Relaxed structures from a DFT study of these cases:
- an O vacancy near the interface of amorphous Al2O3 on amorphous InGaZnO4
- an O vacancy with added S near the interface of amorphous Al2O3 on amorphous InGaZnO4

They can include metastable forms and reference structures, such as a clean host or a free molecule. Learned potentials proposed many of the starting structures, and made any amorphous part.

A periodic cell (Al52Ga20In20O157SZn20, charge +3, net moment 1 μB), relaxed in r2SCAN:
270
Lattice="11 0 0 0 11 0 0 0 25.6374" pbc="T T T"
O 7.557 9.486 0.247
Ga 8.286 3.748 0.307
O 0.253 9.918 0.267
In 2.58 3.954 0.501
Zn 6.92 0.26 0.655
Zn 3.532 0.523 0.661
O 5.677 7.202 0.65
Ga 5.696 5.32 1.057
O 8.968 5.317 1.1
In 10.939 6.141 1.147
In 3.565 7.514 1.096
In 9.393 9.078 1.054
O 5.852 3.248 1.168
O 1.378 7.715 1.157
O 3.843 5.381 1.37
O 9.089 2.645 1.595
Zn 10.988 2.907 1.63
O 3.319 9.835 1.646
O 3.115 2.19 1.651
O 0.436 0.983 1.759
Zn 1.444 9.632 1.847
O 0.928 4.484 2.19
O 5.818 0.279 2.37
Ga 5.741 2.118 2.538
O 8.795 10.593 2.487
O 9.63 7.544 2.555
O 6.404 5.589 2.857
Zn 8.454 5.811 2.937
Ga 10.367 0.319 3.067
O 4.308 7.723 3.11
Ga 2.834 2.011 3.435
Zn 8.82 2.889 3.467
O 0.38 9.736 3.515
In 4.276 9.902 3.512
O 7.118 2.128 3.789
O 1.034 6.731 3.771
O 4.578 2.715 3.889
Zn 4.957 4.729 3.897
Ga 1.325 4.887 3.97
Ga 10.709 7.992 3.992
In 7.373 10.933 4.088
O 2.945 0.401 4.287
O 9.38 4.529 4.253
Zn 2.861 7.142 4.251
In 6.063 7.348 4.268
O 1.652 3.019 4.373
O 10.086 1.455 4.494
O 6.013 9.421 4.543
O 3.203 5.215 4.586
O 7.95 6.9 5.006
Zn 1.585 10.182 5.008
O 2.947 8.839 5.155
Ga 5.779 2.461 5.418
O 6.179 4.277 5.492
O 8.672 10.043 5.546
Zn 0.093 2.947 5.604
O 10.662 8.159 5.815
O 6.702 0.983 5.927
O 0.831 4.875 5.913
In 8.299 4.984 5.936
O 5.144 6.849 6.137
In 2.784 3.998 6.318
In 9.777 0.513 6.45
O 4.202 2.334 6.585
In 8.656 8.201 6.603
Zn 0.289 6.516 6.704
O 0.852 10.74 6.739
In 3.885 8.252 6.91
Zn 2.76 0.873 6.985
O 9.754 2.593 7.045
O 1.536 2.477 7.141
Zn 5.716 5.35 7.247
O 4.28 10.345 7.321
O 9.399 6.279 7.383
In 6.439 10.737 7.493
O 1.752 7.622 7.617
O 7.43 4.379 7.774
Ga 0.831 9.239 7.835
O 7.074 8.789 7.906
O 4.014 4.544 7.99
O 8.462 0.384 8.139
Ga 4.429 2.528 8.483
In 8.071 2.504 8.484
O 6.086 1.684 8.649
In 0.232 3.016 8.699
O 10.168 9.072 8.66
Zn 8.535 5.489 9.004
O 4.178 8.237 9.024
O 3.301 1.06 9.062
Ga 3.911 10.168 9.197
O 1.983 9.71 9.327
O 5.952 5.995 9.365
O 9.434 3.792 9.631
Zn 2.28 7.622 9.589
O 10.921 1.198 9.691
In 6.264 8.035 9.685
Ga 4.377 5.167 9.763
O 1.641 3.901 9.952
In 9.381 10.889 9.961
Zn 1.616 0.455 10.061
O 4.415 3.333 10.215
O 8.431 7.072 10.198
Ga 10.073 7.954 10.163
O 5.571 10.183 10.172
O 0.575 6.973 10.436
Zn 6.186 1.091 10.524
O 8.091 1.479 10.603
O 3.309 6.326 10.78
Ga 2.815 2.924 11.095
O 9.845 9.406 11.36
In 1.151 5.299 11.534
In 9.281 2.852 11.621
O 2.126 1.344 11.678
O 3.403 9.237 11.928
Zn 7.971 6.446 11.992
Ga 4.127 7.474 12.009
O 5.963 7.732 12.001
O 5.231 1.221 12.158
O 10.867 3.871 12.347
Zn 4.928 10.361 12.316
O 2.772 4.17 12.415
O 8.167 4.615 12.381
S 5.55 4.21 12.513
O 10.09 1.188 12.861
Ga 0.946 1.25 13.086
Ga 9.854 9.061 13.197
O 8.373 7.874 13.251
Ga 2.239 9.098 13.392
O 0.545 8.236 13.476
Ga 5.901 2.125 13.561
O 5.446 5.312 13.639
O 3.267 7.204 13.588
O 0.957 5.598 13.782
Ga 6.661 8.344 13.754
O 7.68 2.438 13.914
Zn 3.252 5.198 13.869
O 6.171 10.114 13.919
O 1.532 10.744 13.939
Al 0.225 4.028 14.119
Al 8.133 4.176 14.081
O 1.123 2.546 14.328
O 9.549 10.005 14.713
Al 0.638 6.998 14.779
In 9.288 1.127 14.858
O 9.63 3.822 14.877
O 7.588 5.597 14.977
O 3.14 9.231 15.076
O 5.245 1.5 15.196
O 5.721 7.581 15.208
Al 3.622 7.554 15.506
Al 6.113 10.936 15.532
Al 5.823 5.694 15.576
O 4.024 5.773 15.635
O 10.175 7.25 15.686
Al 2.012 10.463 15.703
O 3.076 3.499 15.827
O 1.932 6.863 15.922
O 7.716 0.39 16.134
Al 1.44 2.542 16.114
O 0.709 4.29 16.165
Al 8.591 6.546 16.17
Al 9.852 9.008 16.221
O 2.337 1.051 16.299
Al 2.403 5.108 16.325
Al 4.583 2.76 16.36
O 5.854 4.044 16.42
O 8.151 8.314 16.353
O 0.549 9.659 16.373
O 10.586 1.894 16.466
Al 9.875 3.592 16.733
O 5.503 9.776 16.707
Al 6.477 8.226 16.907
O 8.101 2.811 17.228
O 8.952 5.128 17.19
O 6.71 6.355 17.255
O 3.975 7.73 17.382
Al 7.266 4.342 17.52
Al 7.854 1.151 17.747
O 2.768 10.196 17.669
O 4.356 1.992 17.904
Al 4.249 9.379 17.903
O 2.527 5.239 18.045
O 1.562 2.599 18.079
Al 1.03 9.599 18.087
Al 2.673 1.096 18.159
Al 2.748 6.933 18.444
O 10.146 9.098 18.422
O 10.324 3.502 18.539
O 6.467 0.505 18.634
O 1.369 7.984 18.632
O 9.312 0.785 18.684
Al 10.884 1.778 18.657
Al 1.126 4.306 18.749
O 6.659 8.482 18.679
O 0.88 0.211 18.824
O 0.081 5.757 18.877
Al 7.161 6.769 19.12
Al 9.415 5.059 19.207
O 7.409 4.757 19.255
O 8.905 6.86 19.276
Al 10.673 7.441 19.267
Al 5.148 1.528 19.477
Al 9.466 10.285 19.61
O 4.545 9.375 19.674
Al 6.371 9.959 19.82
O 3.384 0.913 19.86
O 3.446 6.774 20.043
O 5.931 6.394 20.347
O 0.435 1.915 20.443
O 1.825 4.258 20.428
O 6.006 2.814 20.454
O 7.997 10.14 20.488
Al 0.952 0.2 20.721
Al 6.137 4.631 20.791
Al 4.841 7.769 20.809
O 5.591 0.37 20.892
O 9.73 4.747 20.932
O 2.069 9.793 20.851
O 0.086 7.494 20.996
O 10.436 10.344 21.046
Al 3.758 10.503 20.966
Al 2.927 5.481 21.125
Al 1.249 2.983 21.528
O 6.205 8.786 21.471
O 4.364 4.565 21.647
Al 6.607 1.678 21.829
Al 0.028 5.803 21.818
Al 1.655 8.193 21.784
O 3.596 8.294 22.045
Al 7.597 9.626 22.142
O 1.79 6.303 22.198
O 8.271 2.354 22.26
O 7.18 4.862 22.297
Al 8.875 4.208 22.403
O 0.966 0.492 22.528
O 2.658 2.466 22.533
O 0.35 3.963 22.648
O 3.861 10.969 22.763
Al 4.127 3.362 22.925
Al 10.589 10.245 22.864
O 7.001 0.114 23.017
O 9.061 9.087 22.996
O 5.598 2.394 23.133
O 9.763 5.947 23.099
Al 2.441 0.852 23.315
O 0.761 8.882 23.283
O 5.019 6.472 23.578
Al 6.57 5.778 23.697
Al 4.132 7.939 23.663
Al 5.348 10.86 23.74
Al 9.265 7.47 23.771
Al 8.694 1.722 23.88
O 9.99 0.532 24.199
O 9.296 3.545 24.238
O 7.567 7.183 24.201
O 5.349 9.156 24.263
Al 0.082 3.933 24.353
O 4.056 3.494 24.693
O 2.819 8.068 24.8
O 2.124 0.508 24.971
Al 5.707 2.663 25.019
Al 1.034 8.409 25.02
O 6.684 4.627 25.091
O 5.186 0.825 25.243
O 7.487 1.958 25.187
O 0.999 5.146 25.22
O 10.262 7.666 25.236
Al 6.543 8.24 25.202
O 0.591 2.576 25.356
Al 0.425 0.745 25.509

A periodic cell (Al52Ga20In20O157SZn20, charge +3, net moment 1 μB), relaxed in r2SCAN:
270
Lattice="11 0 0 0 11 0 0 0 25.6374" pbc="T T T"
O 7.563 9.486 0.231
Ga 8.302 3.745 0.306
O 0.265 9.918 0.256
In 2.584 3.943 0.512
Zn 6.967 0.261 0.718
Zn 3.558 0.523 0.688
O 5.686 7.191 0.653
In 9.396 9.089 1.041
Ga 5.699 5.307 1.06
O 8.978 5.32 1.085
In 3.576 7.509 1.104
O 5.857 3.244 1.174
In 10.947 6.146 1.156
O 1.392 7.72 1.162
O 3.848 5.373 1.375
O 9.091 2.654 1.61
Zn 10.988 2.906 1.636
O 3.112 2.179 1.681
O 3.292 9.871 1.707
O 0.422 0.981 1.756
Zn 1.422 9.636 1.856
O 0.926 4.485 2.181
O 5.789 0.289 2.395
O 8.729 10.638 2.43
O 9.585 7.557 2.539
Ga 5.717 2.128 2.552
O 6.394 5.593 2.858
Zn 8.431 5.819 2.912
Ga 10.304 0.343 3.039
O 4.287 7.726 3.111
Ga 2.818 2.024 3.465
Zn 8.796 2.917 3.479
O 0.306 9.745 3.485
In 4.216 9.912 3.577
O 0.971 6.732 3.734
O 7.097 2.144 3.806
O 4.559 2.733 3.896
Zn 4.929 4.747 3.897
Ga 1.276 4.896 3.967
Ga 10.649 7.996 3.986
In 7.322 10.939 4.095
O 9.357 4.569 4.241
Zn 2.806 7.14 4.197
In 6.037 7.355 4.273
O 2.899 0.454 4.432
O 1.609 3.035 4.356
O 10.047 1.484 4.465
O 3.163 5.227 4.567
O 5.967 9.424 4.556
O 7.921 6.935 5.02
Zn 1.473 10.167 5.001
O 2.857 8.84 5.104
Ga 5.777 2.495 5.427
O 6.168 4.313 5.487
O 8.678 10.048 5.469
Zn 0.079 2.943 5.602
O 10.635 8.165 5.804
O 6.654 0.984 5.942
O 0.799 4.9 5.911
In 8.289 5.022 5.937
O 5.071 6.853 6.12
In 2.749 4.042 6.315
In 9.7 0.548 6.416
O 4.192 2.409 6.56
In 8.629 8.246 6.601
Zn 2.803 0.926 6.723
Zn 0.257 6.534 6.724
O 0.731 10.757 6.698
In 3.797 8.252 6.869
O 9.717 2.627 7.021
O 1.513 2.482 7.095
Zn 5.688 5.378 7.244
O 4.186 10.387 7.173
O 9.374 6.318 7.397
O 1.7 7.66 7.617
In 6.35 10.806 7.567
O 7.409 4.429 7.77
Ga 0.748 9.271 7.801
O 7.04 8.843 7.871
O 3.975 4.543 8.01
O 8.405 0.427 8.115
Ga 4.349 2.609 8.491
In 8.049 2.552 8.475
O 6.037 1.827 8.636
O 10.08 9.074 8.626
In 0.214 3.031 8.672
O 3.247 1.132 8.99
Zn 8.515 5.511 9.013
O 4.114 8.328 8.973
Ga 3.784 10.253 9.017
O 5.876 6.068 9.289
O 1.894 9.786 9.262
O 9.42 3.81 9.618
Zn 2.216 7.699 9.626
In 6.204 8.09 9.618
O 10.848 1.243 9.715
Ga 4.332 5.213 9.762
O 1.618 3.949 9.905
O 5.511 10.345 9.888
In 9.326 10.892 9.924
Zn 1.583 0.55 10.01
Ga 9.98 7.943 10.13
O 8.338 7.062 10.234
O 4.398 3.402 10.307
O 0.485 6.962 10.389
Zn 6.085 1.278 10.51
O 8.022 1.47 10.585
O 3.277 6.38 10.721
Ga 2.747 3.023 11.136
O 9.771 9.401 11.312
In 0.949 5.272 11.523
O 2.166 1.364 11.648
In 9.29 2.758 11.597
O 3.147 9.144 11.799
Zn 4.748 10.239 11.826
Ga 4.108 7.461 11.98
O 5.74 8.424 12.02
Zn 7.996 6.337 12.056
O 5.2 1.053 12.184
O 5.917 5.783 12.201
O 0.033 3.501 12.27
O 8.444 4.541 12.434
O 2.558 4.254 12.456
O 10.068 1.042 12.841
Ga 0.916 1.296 13.007
S 5.69 4.43 12.975
Ga 9.793 9.068 13.14
O 8.274 7.899 13.222
Ga 2.136 9.185 13.329
O 0.51 8.261 13.421
O 0.37 5.609 13.593
O 3.393 7.024 13.552
Ga 6.155 1.217 13.685
Zn 3.592 5.009 13.765
Ga 6.627 8.539 13.77
O 7.654 2.23 13.858
O 1.523 10.806 13.94
Al 7.989 4.023 14.048
Al 0.12 3.937 14.064
O 6.424 10.353 14.211
O 1.054 2.478 14.364
Al 0.577 6.947 14.645
O 9.533 9.967 14.686
In 9.378 1.095 14.884
O 9.524 3.634 14.878
O 7.515 5.525 14.981
O 3.08 9.156 14.99
O 5.759 7.623 15.209
O 5.376 1.429 15.397
Al 3.631 7.48 15.374
O 4.144 5.701 15.557
O 1.951 6.709 15.679
O 10.204 7.248 15.669
Al 2.02 10.441 15.687
O 3.114 3.447 15.787
Al 5.881 5.735 15.825
Al 6.26 10.958 15.93
Al 1.448 2.499 16.11
O 0.695 4.254 16.084
Al 8.64 6.506 16.09
Al 2.41 5.046 16.225
Al 9.86 8.993 16.17
O 7.928 0.314 16.332
O 2.361 1.018 16.312
Al 4.623 2.743 16.398
O 8.187 8.261 16.371
O 0.534 9.664 16.375
O 10.621 1.851 16.549
O 5.872 4.043 16.57
Al 9.891 3.557 16.728
O 5.514 9.697 16.834
Al 6.539 8.21 16.968
O 8.958 5.117 17.162
O 8.151 2.785 17.291
O 6.695 6.372 17.333
O 3.921 7.654 17.316
Al 7.324 4.288 17.595
O 2.769 10.148 17.645
Al 7.965 1.161 17.882
O 4.351 1.984 17.941
Al 4.197 9.273 17.922
O 2.526 5.21 17.953
O 1.601 2.595 18.076
Al 1.026 9.586 18.087
Al 2.688 1.064 18.166
Al 2.748 6.873 18.432
O 10.367 3.509 18.54
O 10.188 9.096 18.498
O 6.493 0.505 18.618
O 1.392 7.956 18.596
Al 10.94 1.776 18.667
Al 1.169 4.29 18.743
O 6.744 8.462 18.736
O 0.933 0.203 18.834
O 9.38 0.814 18.836
O 0.134 5.746 18.902
Al 9.476 5.044 19.241
Al 7.22 6.754 19.179
O 7.473 4.744 19.302
O 8.959 6.83 19.314
Al 10.712 7.433 19.286
Al 5.155 1.506 19.49
O 4.566 9.319 19.676
Al 9.503 10.268 19.675
Al 6.396 9.93 19.835
O 3.403 0.865 19.872
O 3.477 6.733 20.02
O 1.885 4.244 20.416
O 5.962 6.368 20.369
O 0.496 1.91 20.456
O 6.029 2.79 20.463
O 8.015 10.145 20.521
Al 0.994 0.19 20.74
Al 6.161 4.606 20.817
Al 4.868 7.741 20.815
O 5.614 0.339 20.886
O 2.092 9.764 20.862
O 9.779 4.715 20.961
O 0.124 7.475 21.013
Al 3.783 10.461 20.982
Al 2.964 5.468 21.136
O 10.479 10.334 21.09
Al 1.304 2.982 21.532
O 6.229 8.765 21.483
O 4.398 4.551 21.664
Al 6.627 1.651 21.843
Al 0.069 5.785 21.845
Al 1.677 8.18 21.8
O 3.624 8.27 22.044
O 1.833 6.292 22.208
Al 7.614 9.612 22.167
O 8.288 2.338 22.269
O 7.205 4.849 22.312
Al 8.892 4.191 22.416
O 1.008 0.476 22.549
O 2.703 2.447 22.535
O 0.429 3.973 22.662
O 3.894 10.947 22.776
Al 4.157 3.352 22.945
Al 10.623 10.239 22.892
O 7.012 0.102 23.03
O 9.084 9.078 23.015
O 5.622 2.379 23.146
O 9.793 5.935 23.113
Al 2.481 0.842 23.331
O 0.788 8.866 23.297
O 5.036 6.455 23.584
Al 6.589 5.766 23.709
Al 4.151 7.923 23.669
Al 9.286 7.458 23.782
Al 5.371 10.844 23.771
Al 8.717 1.716 23.89
O 10.016 0.534 24.206
O 9.328 3.536 24.231
O 7.585 7.171 24.207
O 5.365 9.137 24.268
Al 0.111 3.942 24.358
O 4.073 3.477 24.71
O 2.843 8.069 24.811
O 2.155 0.512 24.989
Al 5.728 2.645 25.034
Al 1.053 8.402 25.031
O 6.699 4.616 25.097
O 7.512 1.955 25.198
O 1.018 5.158 25.227
O 10.279 7.663 25.245
Al 6.558 8.226 25.209
O 5.212 0.812 25.268
O 0.62 2.584 25.363
Al 0.452 0.749 25.514

A periodic cell (Al52Ga20In20O157SZn20, charge +1, net moment 1 μB), relaxed in r2SCAN:
270
Lattice="11 0 0 0 11 0 0 0 25.6374" pbc="T T T"
O 7.567 9.475 0.233
O 0.272 9.909 0.248
Ga 8.289 3.745 0.32
In 2.565 3.941 0.502
Zn 6.955 0.253 0.695
Zn 3.553 0.53 0.69
O 5.687 7.18 0.654
Ga 5.685 5.295 1.072
O 8.956 5.323 1.1
In 3.564 7.501 1.095
In 9.404 9.081 1.054
O 5.847 3.23 1.177
In 10.938 6.136 1.181
O 1.38 7.713 1.154
O 3.832 5.372 1.337
O 9.084 2.653 1.609
O 3.329 9.815 1.619
O 0.411 0.965 1.749
O 3.092 2.195 1.652
Zn 10.986 2.89 1.651
Zn 1.453 9.639 1.849
O 0.923 4.472 2.188
O 5.814 0.281 2.363
O 8.771 10.609 2.445
O 9.629 7.542 2.543
Ga 5.766 2.115 2.568
O 6.381 5.556 2.861
Zn 8.435 5.813 2.951
Ga 10.346 0.301 3.073
O 4.277 7.693 3.096
Ga 2.826 2.018 3.443
Zn 8.833 2.877 3.499
O 0.374 9.727 3.499
In 4.247 9.876 3.51
O 1.024 6.704 3.735
O 7.134 2.105 3.82
O 4.575 2.687 3.894
Zn 4.952 4.7 3.946
Ga 1.312 4.862 3.986
Ga 10.715 7.98 3.982
In 7.35 10.919 4.106
O 2.901 0.372 4.211
O 9.362 4.544 4.249
O 1.6 2.996 4.346
Zn 2.852 7.106 4.269
In 6.025 7.321 4.267
O 10.078 1.457 4.478
O 6.002 9.386 4.482
O 3.18 5.176 4.584
O 7.92 6.886 4.976
Zn 1.568 10.19 5.032
O 2.917 8.828 5.119
O 8.734 10.036 5.446
Ga 5.728 2.436 5.477
O 6.157 4.253 5.505
Zn 0.121 2.922 5.643
O 10.642 8.127 5.789
O 6.604 0.909 5.936
O 0.836 4.887 5.928
In 8.274 4.984 5.938
O 5.035 6.824 6.087
In 9.745 0.514 6.444
In 2.784 4.058 6.413
O 4.162 2.353 6.591
In 8.638 8.218 6.562
Zn 0.272 6.525 6.739
O 0.791 10.736 6.73
In 3.848 8.277 6.908
Zn 2.758 0.922 7.037
O 9.74 2.591 7.027
O 1.51 2.487 7.144
Zn 5.647 5.373 7.286
O 4.138 10.394 7.269
O 9.375 6.294 7.373
O 1.727 7.664 7.62
In 6.346 10.787 7.622
O 7.417 4.385 7.753
O 7.03 8.792 7.781
Ga 0.799 9.272 7.877
O 8.426 0.393 8.116
O 4.019 4.514 8.069
In 8.07 2.523 8.475
Ga 4.412 2.672 8.538
O 6.071 1.827 8.641
O 10.11 9.063 8.641
In 0.221 3.017 8.736
Zn 8.479 5.51 8.988
O 4.167 8.316 9.005
O 3.308 1.145 9.102
O 5.951 6.106 9.168
Ga 3.859 10.22 9.169
O 1.941 9.765 9.331
O 9.408 3.8 9.603
Zn 2.294 7.643 9.607
In 6.266 8.122 9.629
O 10.912 1.166 9.664
O 5.682 10.325 9.788
O 1.672 3.913 9.9
In 9.351 10.88 9.939
Zn 1.624 0.496 10.125
Ga 9.987 7.914 10.139
Ga 4.673 5.231 10.166
O 8.332 7.065 10.202
O 4.509 3.37 10.355
O 0.512 6.971 10.374
Zn 6.117 1.186 10.515
O 8.066 1.459 10.586
O 3.257 6.371 10.738
Ga 2.819 2.994 11.092
O 9.767 9.374 11.321
In 1.166 5.349 11.504
In 9.252 2.817 11.606
O 2.179 1.393 11.707
O 5.618 5.835 11.821
O 3.358 9.233 11.845
Zn 7.65 6.271 11.929
O 5.866 8.369 11.999
O 0.005 3.657 12.142
Ga 4.23 7.342 12.053
O 5.284 1.052 12.2
Zn 4.98 10.195 12.35
O 2.699 4.242 12.407
O 8.365 4.569 12.418
O 10.134 1.16 12.864
Ga 0.977 1.278 13.088
Ga 9.807 8.935 13.122
O 8.326 7.736 13.208
Ga 2.282 9.082 13.342
S 5.635 4.157 13.363
O 0.548 8.252 13.437
Ga 5.971 1.938 13.602
O 3.257 7.247 13.574
O 0.643 5.58 13.662
Ga 6.713 8.407 13.779
O 7.765 2.28 13.92
Al 0.077 3.962 13.88
O 1.547 10.752 13.932
Zn 3.526 4.46 14.024
Al 8.008 4.111 14.072
O 6.281 10.164 14.068
O 1.099 2.614 14.346
O 9.497 9.925 14.618
Al 0.638 6.958 14.671
In 9.31 1.051 14.836
O 9.599 3.844 14.869
O 7.541 5.556 15.053
O 3.115 9.214 15.102
O 5.752 7.565 15.217
O 5.322 1.456 15.319
Al 3.613 7.499 15.389
O 4.072 5.726 15.557
O 10.207 7.238 15.638
Al 1.982 10.449 15.68
Al 6.192 10.917 15.663
O 3.102 3.471 15.8
Al 5.841 5.705 15.771
O 1.926 6.79 15.822
Al 1.379 2.52 16.134
Al 8.657 6.499 16.114
Al 9.843 8.979 16.102
O 7.823 0.304 16.238
O 2.303 1.037 16.303
Al 2.404 5.112 16.298
O 10.572 1.877 16.445
Al 4.618 2.727 16.414
O 0.736 4.265 16.404
O 8.185 8.251 16.378
O 0.486 9.686 16.389
O 5.816 4.049 16.618
Al 9.884 3.582 16.72
O 5.528 9.745 16.785
Al 6.507 8.207 16.942
O 8.112 2.793 17.238
O 8.954 5.127 17.218
O 6.664 6.359 17.348
O 3.959 7.69 17.344
Al 7.297 4.31 17.589
O 2.74 10.178 17.685
Al 7.906 1.145 17.796
O 4.318 1.953 17.938
Al 4.209 9.333 17.883
O 2.59 5.23 18.021
O 1.56 2.547 18.121
Al 0.991 9.582 18.102
Al 2.651 1.051 18.176
Al 2.768 6.916 18.435
O 10.18 9.081 18.544
O 10.31 3.478 18.561
Al 1.126 4.306 18.63
O 1.382 7.959 18.608
O 6.486 0.521 18.653
Al 10.9 1.777 18.732
O 6.725 8.481 18.718
O 9.337 0.795 18.765
O 0.879 0.191 18.869
O 0.094 5.748 18.879
Al 9.445 5.038 19.237
Al 7.19 6.766 19.156
O 7.445 4.726 19.312
O 8.926 6.829 19.344
Al 10.688 7.428 19.292
Al 5.134 1.501 19.495
O 4.557 9.344 19.661
Al 9.482 10.279 19.668
Al 6.384 9.951 19.816
O 3.373 0.872 19.892
O 3.461 6.769 20.039
O 1.828 4.258 20.376
O 5.945 6.376 20.363
O 0.443 1.892 20.504
O 5.998 2.791 20.468
O 7.997 10.156 20.522
Al 0.968 0.175 20.762
Al 6.147 4.611 20.797
Al 4.857 7.755 20.805
O 5.589 0.341 20.901
O 2.07 9.754 20.869
O 9.762 4.709 20.962
O 0.112 7.461 21.017
Al 3.764 10.457 20.982
Al 2.935 5.46 21.093
O 10.44 10.343 21.104
Al 1.286 3.004 21.507
O 6.216 8.767 21.482
O 4.369 4.549 21.638
Al 6.605 1.652 21.838
Al 0.06 5.773 21.838
Al 1.669 8.166 21.798
O 3.621 8.291 22.046
O 1.83 6.282 22.2
Al 7.599 9.613 22.16
O 8.268 2.336 22.266
O 7.183 4.848 22.307
Al 8.869 4.192 22.411
O 2.68 2.449 22.516
O 0.997 0.443 22.57
O 0.424 3.978 22.664
O 3.875 10.948 22.781
Al 4.138 3.355 22.927
Al 10.602 10.225 22.901
O 6.997 0.099 23.032
O 9.061 9.07 23.018
O 5.608 2.389 23.14
O 9.78 5.931 23.111
Al 2.466 0.85 23.332
O 0.762 8.841 23.295
O 5.021 6.445 23.579
Al 6.572 5.758 23.71
Al 4.142 7.915 23.664
Al 9.273 7.451 23.783
Al 5.355 10.834 23.765
Al 8.701 1.715 23.888
O 9.994 0.526 24.209
O 9.307 3.537 24.225
O 7.572 7.16 24.206
O 5.357 9.128 24.272
Al 0.089 3.941 24.357
O 4.054 3.475 24.694
O 2.825 8.042 24.793
O 2.147 0.531 24.991
Al 5.711 2.646 25.03
Al 1.039 8.384 25.031
O 6.683 4.604 25.096
O 7.499 1.951 25.195
O 0.99 5.156 25.23
O 10.261 7.655 25.248
Al 6.554 8.219 25.214
O 5.199 0.813 25.252
O 0.589 2.579 25.358
Al 0.44 0.744 25.515
